Relaxed structures from a DFT study of XeF2 adsorbed on Mo(110), with half a layer of O in threefold hollows (2×1)

They can include metastable forms and reference structures, such as a clean host or a free molecule. Learned potentials proposed many of the starting structures, and made any amorphous part.

A slab (F2Mo64O8Xe), relaxed in r2SCAN+rVV10 with the first 32 atoms held:
75
Lattice="10.8912 0 0 -3.6304 10.2683 0 0 0 29" pbc="T T F"
Mo 0.908 1.284 5
Mo 3.63 1.284 5
Mo 6.353 1.284 5
Mo 9.076 1.284 5
Mo 0 3.851 5
Mo 2.723 3.851 5
Mo 5.446 3.851 5
Mo 8.168 3.851 5
Mo -0.908 6.418 5
Mo 1.815 6.418 5
Mo 4.538 6.418 5
Mo 7.261 6.418 5
Mo -1.815 8.985 5
Mo 0.908 8.985 5
Mo 3.63 8.985 5
Mo 6.353 8.985 5
Mo 0 0 7.223
Mo 2.723 0 7.223
Mo 5.446 0 7.223
Mo 8.168 0 7.223
Mo -0.908 2.567 7.223
Mo 1.815 2.567 7.223
Mo 4.538 2.567 7.223
Mo 7.261 2.567 7.223
Mo -1.815 5.134 7.223
Mo 0.908 5.134 7.223
Mo 3.63 5.134 7.223
Mo 6.353 5.134 7.223
Mo -2.723 7.701 7.223
Mo 0 7.701 7.223
Mo 2.723 7.701 7.223
Mo 5.446 7.701 7.223
Mo 3.616 1.307 9.441
Mo 9.052 1.296 9.415
Mo 2.701 3.864 9.425
Mo 8.161 3.866 9.432
Mo 1.808 6.432 9.447
Mo 7.239 6.431 9.427
Mo 0.886 8.995 9.417
Mo 0.898 1.3 9.488
Mo 6.348 1.294 9.475
Mo -0.008 3.852 9.472
Mo 5.438 3.86 9.481
Mo -0.919 6.428 9.471
Mo 4.519 6.422 9.492
Mo -1.832 8.998 9.495
Mo 3.618 9.001 9.477
Mo 6.341 9.006 9.458
Mo 5.333 0.029 11.63
Mo 9.895 2.607 11.628
Mo 4.421 2.713 11.642
Mo 8.973 5.282 11.62
Mo 8.134 0.001 11.667
Mo 10.728 0.146 11.675
Mo 1.82 2.545 11.693
Mo 7.282 2.552 11.691
Mo 0.893 5.103 11.679
Mo 6.366 5.12 11.675
Mo 3.559 5.16 11.658
Mo -0.025 7.708 11.655
Mo 5.413 7.678 11.677
Mo 8.08 7.714 11.668
Mo 2.577 7.843 11.656
Mo -0.9 10.253 11.688
O 1.335 0.933 12.825
O 6.69 0.932 12.793
O 0.372 3.468 12.816
O 5.87 3.487 12.813
O 4.995 6.033 12.819
O -0.479 6.075 12.803
O -1.389 8.628 12.806
O 4.054 8.662 12.815
F 2.388 6.111 13.128
F 6.911 8.653 13.134
Xe 5.231 7.473 16.068

A slab (F2Mo64O8Xe), relaxed in r2SCAN+rVV10 with the first 32 atoms held:
75
Lattice="10.8912 0 0 -3.6304 10.2683 0 0 0 29" pbc="T T F"
Mo 0.908 1.284 5
Mo 3.63 1.284 5
Mo 6.353 1.284 5
Mo 9.076 1.284 5
Mo 0 3.851 5
Mo 2.723 3.851 5
Mo 5.446 3.851 5
Mo 8.168 3.851 5
Mo -0.908 6.418 5
Mo 1.815 6.418 5
Mo 4.538 6.418 5
Mo 7.261 6.418 5
Mo -1.815 8.985 5
Mo 0.908 8.985 5
Mo 3.63 8.985 5
Mo 6.353 8.985 5
Mo 0 0 7.223
Mo 2.723 0 7.223
Mo 5.446 0 7.223
Mo 8.168 0 7.223
Mo -0.908 2.567 7.223
Mo 1.815 2.567 7.223
Mo 4.538 2.567 7.223
Mo 7.261 2.567 7.223
Mo -1.815 5.134 7.223
Mo 0.908 5.134 7.223
Mo 3.63 5.134 7.223
Mo 6.353 5.134 7.223
Mo -2.723 7.701 7.223
Mo 0 7.701 7.223
Mo 2.723 7.701 7.223
Mo 5.446 7.701 7.223
Mo 3.608 1.295 9.416
Mo 2.707 3.868 9.426
Mo 8.147 3.865 9.431
Mo 1.794 6.429 9.416
Mo 0.892 9.002 9.427
Mo 6.332 8.999 9.431
Mo 0.893 1.293 9.5
Mo 6.344 1.293 9.476
Mo 9.07 1.301 9.457
Mo -0.011 3.866 9.485
Mo 5.43 3.854 9.466
Mo -0.922 6.429 9.501
Mo 4.53 6.428 9.478
Mo 7.254 6.435 9.459
Mo -1.827 8.999 9.486
Mo 3.617 8.989 9.467
Mo 5.341 0.107 11.624
Mo 4.423 2.662 11.616
Mo 3.525 5.239 11.626
Mo 2.606 7.793 11.617
Mo 1.834 2.53 11.686
Mo 7.211 2.579 11.667
Mo 9.831 2.725 11.676
Mo 0.933 5.107 11.679
Mo 6.322 5.134 11.681
Mo 9.006 5.118 11.671
Mo 0.021 7.662 11.686
Mo 5.399 7.714 11.673
Mo 8.018 7.858 11.676
Mo -0.879 10.242 11.679
Mo 4.508 10.267 11.681
Mo 7.191 10.258 11.668
O 1.354 0.9 12.805
O 6.742 0.953 12.805
O 0.455 3.487 12.825
O 5.826 3.495 12.821
O -0.464 6.034 12.806
O 4.921 6.086 12.807
O -1.356 8.621 12.824
O 4.001 8.631 12.82
F 9.626 0.944 13.128
F 7.805 6.024 13.139
Xe 6.719 8.525 15.339

A slab (F2Mo64O8Xe), relaxed in r2SCAN+rVV10 with the first 32 atoms held:
75
Lattice="10.8912 0 0 -3.6304 10.2683 0 0 0 29" pbc="T T F"
Mo 0.908 1.284 5
Mo 3.63 1.284 5
Mo 6.353 1.284 5
Mo 9.076 1.284 5
Mo 0 3.851 5
Mo 2.723 3.851 5
Mo 5.446 3.851 5
Mo 8.168 3.851 5
Mo -0.908 6.418 5
Mo 1.815 6.418 5
Mo 4.538 6.418 5
Mo 7.261 6.418 5
Mo -1.815 8.985 5
Mo 0.908 8.985 5
Mo 3.63 8.985 5
Mo 6.353 8.985 5
Mo 0 0 7.223
Mo 2.723 0 7.223
Mo 5.446 0 7.223
Mo 8.168 0 7.223
Mo -0.908 2.567 7.223
Mo 1.815 2.567 7.223
Mo 4.538 2.567 7.223
Mo 7.261 2.567 7.223
Mo -1.815 5.134 7.223
Mo 0.908 5.134 7.223
Mo 3.63 5.134 7.223
Mo 6.353 5.134 7.223
Mo -2.723 7.701 7.223
Mo 0 7.701 7.223
Mo 2.723 7.701 7.223
Mo 5.446 7.701 7.223
Mo 3.618 1.299 9.447
Mo 9.062 1.301 9.432
Mo 2.708 3.863 9.42
Mo 8.144 3.867 9.436
Mo 1.801 6.436 9.43
Mo 7.247 6.434 9.447
Mo 0.882 9.001 9.436
Mo 6.338 8.997 9.42
Mo 0.903 1.293 9.477
Mo 6.336 1.294 9.502
Mo -0.011 3.861 9.48
Mo 5.434 3.854 9.468
Mo -0.927 6.428 9.502
Mo 4.534 6.426 9.476
Mo -1.827 8.989 9.469
Mo 3.621 8.996 9.478
Mo 10.798 0.053 11.626
Mo 9.852 2.691 11.643
Mo 3.538 5.188 11.623
Mo 2.594 7.827 11.635
Mo 5.357 0.015 11.657
Mo 7.251 2.542 11.684
Mo 1.79 2.569 11.664
Mo 4.399 2.722 11.669
Mo 0.926 5.131 11.679
Mo 6.327 5.111 11.69
Mo 8.991 5.155 11.653
Mo -0.006 7.676 11.689
Mo 5.419 7.703 11.666
Mo 8.034 7.858 11.671
Mo -0.937 10.245 11.692
Mo 4.555 10.262 11.678
O 1.274 0.945 12.8
O 6.788 0.909 12.805
O 0.41 3.507 12.808
O 5.874 3.494 12.847
O -0.471 6.046 12.808
O 4.906 6.078 12.797
O 4.029 8.635 12.81
O -1.384 8.627 12.85
F 4.162 0.949 13.125
F 7.793 6.079 13.127
Xe 8.717 2.929 15.25

A slab (F2Mo64O8Xe), relaxed in r2SCAN+rVV10 with the first 32 atoms held:
75
Lattice="10.8912 0 0 -3.6304 10.2683 0 0 0 29" pbc="T T F"
Mo 0.908 1.284 5
Mo 3.63 1.284 5
Mo 6.353 1.284 5
Mo 9.076 1.284 5
Mo 0 3.851 5
Mo 2.723 3.851 5
Mo 5.446 3.851 5
Mo 8.168 3.851 5
Mo -0.908 6.418 5
Mo 1.815 6.418 5
Mo 4.538 6.418 5
Mo 7.261 6.418 5
Mo -1.815 8.985 5
Mo 0.908 8.985 5
Mo 3.63 8.985 5
Mo 6.353 8.985 5
Mo 0 0 7.223
Mo 2.723 0 7.223
Mo 5.446 0 7.223
Mo 8.168 0 7.223
Mo -0.908 2.567 7.223
Mo 1.815 2.567 7.223
Mo 4.538 2.567 7.223
Mo 7.261 2.567 7.223
Mo -1.815 5.134 7.223
Mo 0.908 5.134 7.223
Mo 3.63 5.134 7.223
Mo 6.353 5.134 7.223
Mo -2.723 7.701 7.223
Mo 0 7.701 7.223
Mo 2.723 7.701 7.223
Mo 5.446 7.701 7.223
Mo 3.622 1.298 9.429
Mo 9.055 1.298 9.42
Mo 2.699 3.868 9.439
Mo 8.148 3.863 9.416
Mo 7.245 6.427 9.416
Mo 0.889 8.99 9.432
Mo 6.335 9.004 9.424
Mo 0.903 1.288 9.478
Mo 6.349 1.288 9.48
Mo -0.015 3.848 9.464
Mo 5.436 3.866 9.481
Mo -0.914 6.415 9.471
Mo 1.808 6.429 9.47
Mo 4.519 6.436 9.508
Mo -1.818 8.992 9.471
Mo 3.626 8.994 9.485
Mo 5.343 0.044 11.64
Mo 10.781 0.084 11.622
Mo 4.428 2.682 11.63
Mo 9.884 2.673 11.611
Mo 8.988 5.231 11.612
Mo 8.056 7.776 11.611
Mo 1.811 2.534 11.678
Mo 7.284 2.541 11.687
Mo 0.909 5.127 11.714
Mo 3.546 5.117 11.704
Mo 6.366 5.114 11.682
Mo -0.001 7.698 11.705
Mo 5.469 7.665 11.68
Mo 2.609 7.831 11.69
Mo -0.894 10.257 11.68
Mo 4.57 10.252 11.681
O 1.3 0.916 12.793
O 6.756 0.929 12.793
O 0.402 3.452 12.809
O 5.865 3.482 12.806
O -0.539 6.046 12.819
O 4.981 6.057 12.82
O -1.464 8.642 12.785
O 4.132 8.643 12.82
F 2.319 5.546 13.307
Xe 1.385 8.484 14.436
F 1.274 8.774 16.612

A slab (F2Mo64O8Xe), relaxed in r2SCAN+rVV10 with the first 32 atoms held:
75
Lattice="10.8912 0 0 -3.6304 10.2683 0 0 0 29" pbc="T T F"
Mo 0.908 1.284 5
Mo 3.63 1.284 5
Mo 6.353 1.284 5
Mo 9.076 1.284 5
Mo 0 3.851 5
Mo 2.723 3.851 5
Mo 5.446 3.851 5
Mo 8.168 3.851 5
Mo -0.908 6.418 5
Mo 1.815 6.418 5
Mo 4.538 6.418 5
Mo 7.261 6.418 5
Mo -1.815 8.985 5
Mo 0.908 8.985 5
Mo 3.63 8.985 5
Mo 6.353 8.985 5
Mo 0 0 7.223
Mo 2.723 0 7.223
Mo 5.446 0 7.223
Mo 8.168 0 7.223
Mo -0.908 2.567 7.223
Mo 1.815 2.567 7.223
Mo 4.538 2.567 7.223
Mo 7.261 2.567 7.223
Mo -1.815 5.134 7.223
Mo 0.908 5.134 7.223
Mo 3.63 5.134 7.223
Mo 6.353 5.134 7.223
Mo -2.723 7.701 7.223
Mo 0 7.701 7.223
Mo 2.723 7.701 7.223
Mo 5.446 7.701 7.223
Mo 9.054 1.295 9.416
Mo 2.701 3.865 9.431
Mo 8.152 3.868 9.427
Mo 7.239 6.429 9.416
Mo 0.886 8.999 9.431
Mo 6.337 9.002 9.427
Mo 0.898 1.292 9.476
Mo 3.624 1.301 9.457
Mo 6.339 1.292 9.5
Mo -0.015 3.854 9.466
Mo 5.434 3.866 9.485
Mo -0.916 6.427 9.478
Mo 1.809 6.435 9.459
Mo 4.523 6.428 9.501
Mo -1.829 8.988 9.467
Mo 3.619 8.999 9.487
Mo 10.787 0.107 11.625
Mo 9.868 2.662 11.616
Mo 8.971 5.238 11.626
Mo 8.052 7.792 11.617
Mo 7.279 2.529 11.686
Mo 1.766 2.579 11.667
Mo 4.385 2.725 11.676
Mo 0.877 5.134 11.682
Mo 3.56 5.118 11.671
Mo 6.379 5.107 11.679
Mo -0.047 7.713 11.672
Mo 5.467 7.662 11.686
Mo 2.573 7.857 11.677
Mo 4.566 10.242 11.678
Mo -0.937 10.266 11.681
Mo 1.745 10.257 11.669
O 6.799 0.9 12.805
O 1.296 0.952 12.805
O 0.38 3.494 12.822
O 5.9 3.487 12.825
O 4.982 6.034 12.805
O -0.524 6.086 12.807
O -1.443 8.63 12.821
O 4.091 8.622 12.824
F 4.179 0.942 13.128
F 2.36 6.027 13.139
Xe 1.31 8.527 15.344

A slab (F2Mo64O8Xe), relaxed in rev-vdW-DF2 with the first 32 atoms held:
75
Lattice="10.9054 0 0 -3.6351 10.2817 0 0 0 29.0377" pbc="T T F"
Mo 0.909 1.286 5.007
Mo 3.635 1.286 5.007
Mo 6.361 1.286 5.007
Mo 9.088 1.286 5.007
Mo 0 3.856 5.007
Mo 2.727 3.856 5.007
Mo 5.453 3.856 5.007
Mo 8.179 3.856 5.007
Mo -0.909 6.426 5.007
Mo 1.817 6.426 5.007
Mo 4.544 6.426 5.007
Mo 7.27 6.426 5.007
Mo -1.817 8.997 5.007
Mo 0.909 8.997 5.007
Mo 3.635 8.997 5.007
Mo 6.361 8.997 5.007
Mo 0 0 7.232
Mo 2.727 0 7.232
Mo 5.453 0 7.232
Mo 8.179 0 7.232
Mo -0.909 2.57 7.232
Mo 1.817 2.57 7.232
Mo 4.544 2.57 7.232
Mo 7.27 2.57 7.232
Mo -1.817 5.141 7.232
Mo 0.909 5.141 7.232
Mo 3.635 5.141 7.232
Mo 6.361 5.141 7.232
Mo -2.727 7.711 7.232
Mo 0 7.711 7.232
Mo 2.727 7.711 7.232
Mo 5.453 7.711 7.232
Mo 3.611 1.298 9.426
Mo 2.708 3.874 9.436
Mo 8.155 3.872 9.442
Mo 1.795 6.439 9.426
Mo 0.891 9.015 9.437
Mo 6.338 9.012 9.442
Mo 0.892 1.295 9.511
Mo 6.352 1.293 9.488
Mo 9.081 1.304 9.468
Mo -0.014 3.872 9.497
Mo 5.437 3.858 9.478
Mo -0.925 6.437 9.512
Mo 4.536 6.434 9.49
Mo 7.263 6.444 9.47
Mo -1.832 9.012 9.498
Mo 3.621 9 9.478
Mo 5.341 0.112 11.638
Mo 4.424 2.674 11.631
Mo 3.523 5.25 11.639
Mo 2.606 7.812 11.632
Mo 8.143 0.006 11.694
Mo 1.829 2.539 11.695
Mo 7.215 2.586 11.679
Mo 9.843 2.73 11.693
Mo 0.928 5.12 11.688
Mo 6.324 5.149 11.696
Mo 9.016 5.133 11.688
Mo 0.013 7.679 11.694
Mo 5.4 7.727 11.684
Mo 8.028 7.87 11.692
Mo -0.888 10.261 11.688
Mo 7.199 10.279 11.685
O 1.36 0.907 12.829
O 6.746 0.956 12.828
O 0.458 3.498 12.847
O 5.833 3.503 12.844
O -0.459 6.049 12.829
O 4.923 6.097 12.83
O -1.356 8.638 12.846
O 4.009 8.646 12.843
F 9.634 0.927 13.165
F 7.808 6.013 13.177
Xe 6.739 8.52 15.47

A slab (F2Mo64O8Xe), relaxed in vdW-DF2 with the first 32 atoms held:
75
Lattice="11.1831 0 0 -3.7277 10.5435 0 0 0 29.7772" pbc="T T F"
Mo 0.932 1.318 5.134
Mo 3.727 1.318 5.134
Mo 6.523 1.318 5.134
Mo 9.319 1.318 5.134
Mo 0 3.954 5.134
Mo 2.796 3.954 5.134
Mo 5.592 3.954 5.134
Mo 8.387 3.954 5.134
Mo -0.932 6.59 5.134
Mo 1.864 6.59 5.134
Mo 4.66 6.59 5.134
Mo 7.456 6.59 5.134
Mo -1.864 9.226 5.134
Mo 0.932 9.226 5.134
Mo 3.727 9.226 5.134
Mo 6.523 9.226 5.134
Mo 0 0 7.417
Mo 2.796 0 7.417
Mo 5.592 0 7.417
Mo 8.387 0 7.417
Mo -0.932 2.636 7.417
Mo 1.864 2.636 7.417
Mo 4.66 2.636 7.417
Mo 7.456 2.636 7.417
Mo -1.864 5.272 7.417
Mo 0.932 5.272 7.417
Mo 3.727 5.272 7.417
Mo 6.523 5.272 7.417
Mo -2.796 7.907 7.417
Mo 0 7.907 7.417
Mo 2.796 7.907 7.417
Mo 5.592 7.907 7.417
Mo 3.704 1.332 9.666
Mo 6.517 1.328 9.731
Mo 9.316 1.338 9.716
Mo -0.014 3.972 9.744
Mo 2.777 3.974 9.676
Mo 5.58 3.958 9.722
Mo 8.363 3.97 9.682
Mo 1.841 6.604 9.666
Mo 4.655 6.6 9.732
Mo 7.452 6.609 9.717
Mo -1.878 9.242 9.744
Mo 0.914 9.245 9.677
Mo 3.718 9.231 9.723
Mo 6.499 9.241 9.68
Mo 0.919 1.327 9.755
Mo -0.945 6.6 9.756
Mo 5.463 0.111 11.935
Mo 4.517 2.737 11.927
Mo 3.599 5.382 11.936
Mo 2.653 8.007 11.928
Mo 1.894 2.591 11.997
Mo 7.408 2.642 11.981
Mo 10.069 2.82 12.001
Mo 0.977 5.238 11.991
Mo 9.238 5.244 11.991
Mo 6.493 5.261 11.991
Mo 0.031 7.861 11.997
Mo 5.546 7.914 11.982
Mo 8.207 8.092 11.997
Mo -0.885 10.51 11.991
Mo 4.63 10.531 11.989
Mo 7.375 10.52 11.985
O 1.399 0.918 13.121
O 6.913 0.966 13.124
O 0.479 3.575 13.147
O 5.97 3.575 13.143
O -0.466 6.189 13.123
O 5.045 6.239 13.125
O -1.385 8.846 13.146
O 4.103 8.848 13.142
F 9.892 0.957 13.493
F 8.02 6.192 13.502
Xe 6.888 8.736 15.95
